Relaxed structures: Fm-3m Ni(111) on P-3m1 Co2AlSi2(0001)

7 cells of Ni(111) on 3 of Co2AlSi2(0001), with [2-31] along [1-100]; the film is strained by +3.6% and +3.6% in the plane and −4.0% along its normal. The learned potential PET-MAD placed the film on the substrate, for up to three pairs of terminations. DFT then relaxed up to 6 Å on each side of the interface, with the rest of the substrate held and the rest of the film rigid, and the same atoms of each slab alone.

The interface (Al9Co18Ni42Si18), relaxed in r2SCAN+rVV10:
87
Lattice="0 6.7271 0 -5.8258 -3.3635 0 0 0 38.4" pbc="T T F"
Si -1.942 -1.116 7.438
Si -3.884 2.247 7.438
Si 0 2.247 7.438
Co -3.882 -2.237 8.182
Co -5.824 1.126 8.182
Co -1.94 1.126 8.182
Al -3.884 0.006 8.851
Al 0 0.006 8.851
Al -1.942 3.369 8.851
Co -1.942 -1.116 9.726
Co -3.884 2.248 9.726
Co 0 2.248 9.726
Si -3.884 -2.237 10.517
Si -1.942 1.126 10.517
Si 0 4.49 10.517
Si -1.943 -1.119 11.952
Si -3.885 2.244 11.952
Si -0.001 2.244 11.952
Co -3.884 -2.242 12.788
Co -1.942 1.121 12.788
Co 0 4.485 12.788
Al -3.884 0 13.53
Al 0 0 13.53
Al -1.942 3.363 13.53
Co -1.942 -1.121 14.271
Co -3.884 2.242 14.271
Co 0 2.242 14.271
Si -5.824 1.139 15.12
Si -1.959 1.117 15.12
Si -3.873 4.476 15.121
Si -5.823 -1.121 16.468
Si -3.88 2.243 16.544
Si -1.938 5.606 16.534
Co -1.977 1.107 17.368
Co -5.814 1.162 17.369
Co -3.846 4.457 17.37
Al -3.87 0.037 18.085
Al -5.793 3.338 18.087
Al -1.973 3.352 18.09
Co -5.822 -1.121 18.668
Co -1.935 5.604 18.957
Co -3.878 2.245 19.202
Si -3.967 -2.06 19.627
Si -1.744 1.103 19.624
Si -0.098 4.322 19.626
Ni -5.798 -1.115 21.176
Ni -3.241 -0.591 21.218
Ni -0.792 -0.228 21.214
Ni -1.704 4.198 21.231
Ni -4.869 1.308 21.452
Ni -2.535 1.841 21.459
Ni -4.16 3.596 21.459
Ni -5.562 -2.553 23.265
Ni -4.667 -0.195 23.263
Ni -2.181 0.324 23.29
Ni -1.33 2.765 23.266
Ni -3.024 4.657 23.293
Ni -0.527 5.126 23.288
Ni -3.854 2.246 23.414
Ni -4.419 -1.608 25.243
Ni -1.084 1.299 25.244
Ni -0.233 3.686 25.244
Ni -1.911 5.609 25.25
Ni -3.571 0.775 25.26
Ni -5.269 2.737 25.259
Ni -2.721 3.225 25.261
Ni -5.794 -1.119 27.218
Ni -3.297 -0.638 27.218
Ni -0.8 -0.158 27.218
Ni -4.962 1.284 27.218
Ni -2.465 1.764 27.218
Ni -4.13 3.686 27.218
Ni -1.633 4.167 27.218
Ni -5.517 -2.56 29.14
Ni -4.684 -0.158 29.14
Ni -2.188 0.323 29.14
Ni -3.852 2.245 29.14
Ni -1.355 2.725 29.14
Ni -3.02 4.647 29.14
Ni -0.523 5.128 29.14
Ni -4.407 -1.599 31.062
Ni -3.575 0.803 31.062
Ni -1.078 1.284 31.062
Ni -5.239 2.725 31.062
Ni -2.742 3.206 31.062
Ni -0.246 3.686 31.062
Ni -1.91 5.608 31.062

The strained slab of Fm-3m Ni(111) alone (Ni42), relaxed in r2SCAN+rVV10:
42
Lattice="0 6.7271 0 -5.8258 -3.3635 0 0 0 23.04" pbc="T T F"
Ni -5.79 -1.116 6.64
Ni -3.294 -0.636 6.64
Ni -0.797 -0.155 6.64
Ni -4.958 1.286 6.64
Ni -2.461 1.767 6.64
Ni -4.126 3.689 6.64
Ni -1.629 4.169 6.64
Ni -5.516 -2.557 8.568
Ni -4.684 -0.155 8.568
Ni -2.187 0.326 8.568
Ni -3.852 2.248 8.568
Ni -1.355 2.728 8.568
Ni -3.019 4.65 8.568
Ni -0.523 5.131 8.568
Ni -4.405 -1.596 10.521
Ni -3.573 0.806 10.521
Ni -1.076 1.287 10.521
Ni -5.237 2.728 10.521
Ni -2.74 3.209 10.521
Ni -0.244 3.689 10.521
Ni -1.908 5.611 10.521
Ni -5.792 -1.116 12.481
Ni -3.295 -0.635 12.481
Ni -0.798 -0.155 12.481
Ni -4.96 1.287 12.481
Ni -2.463 1.767 12.481
Ni -4.127 3.689 12.481
Ni -1.631 4.17 12.481
Ni -5.514 -2.557 14.403
Ni -4.682 -0.155 14.403
Ni -2.185 0.326 14.403
Ni -3.85 2.248 14.403
Ni -1.353 2.728 14.403
Ni -3.018 4.65 14.403
Ni -0.521 5.131 14.403
Ni -4.405 -1.596 16.326
Ni -3.572 0.806 16.326
Ni -1.076 1.287 16.326
Ni -5.237 2.728 16.326
Ni -2.74 3.209 16.326
Ni -0.243 3.689 16.326
Ni -1.908 5.611 16.326
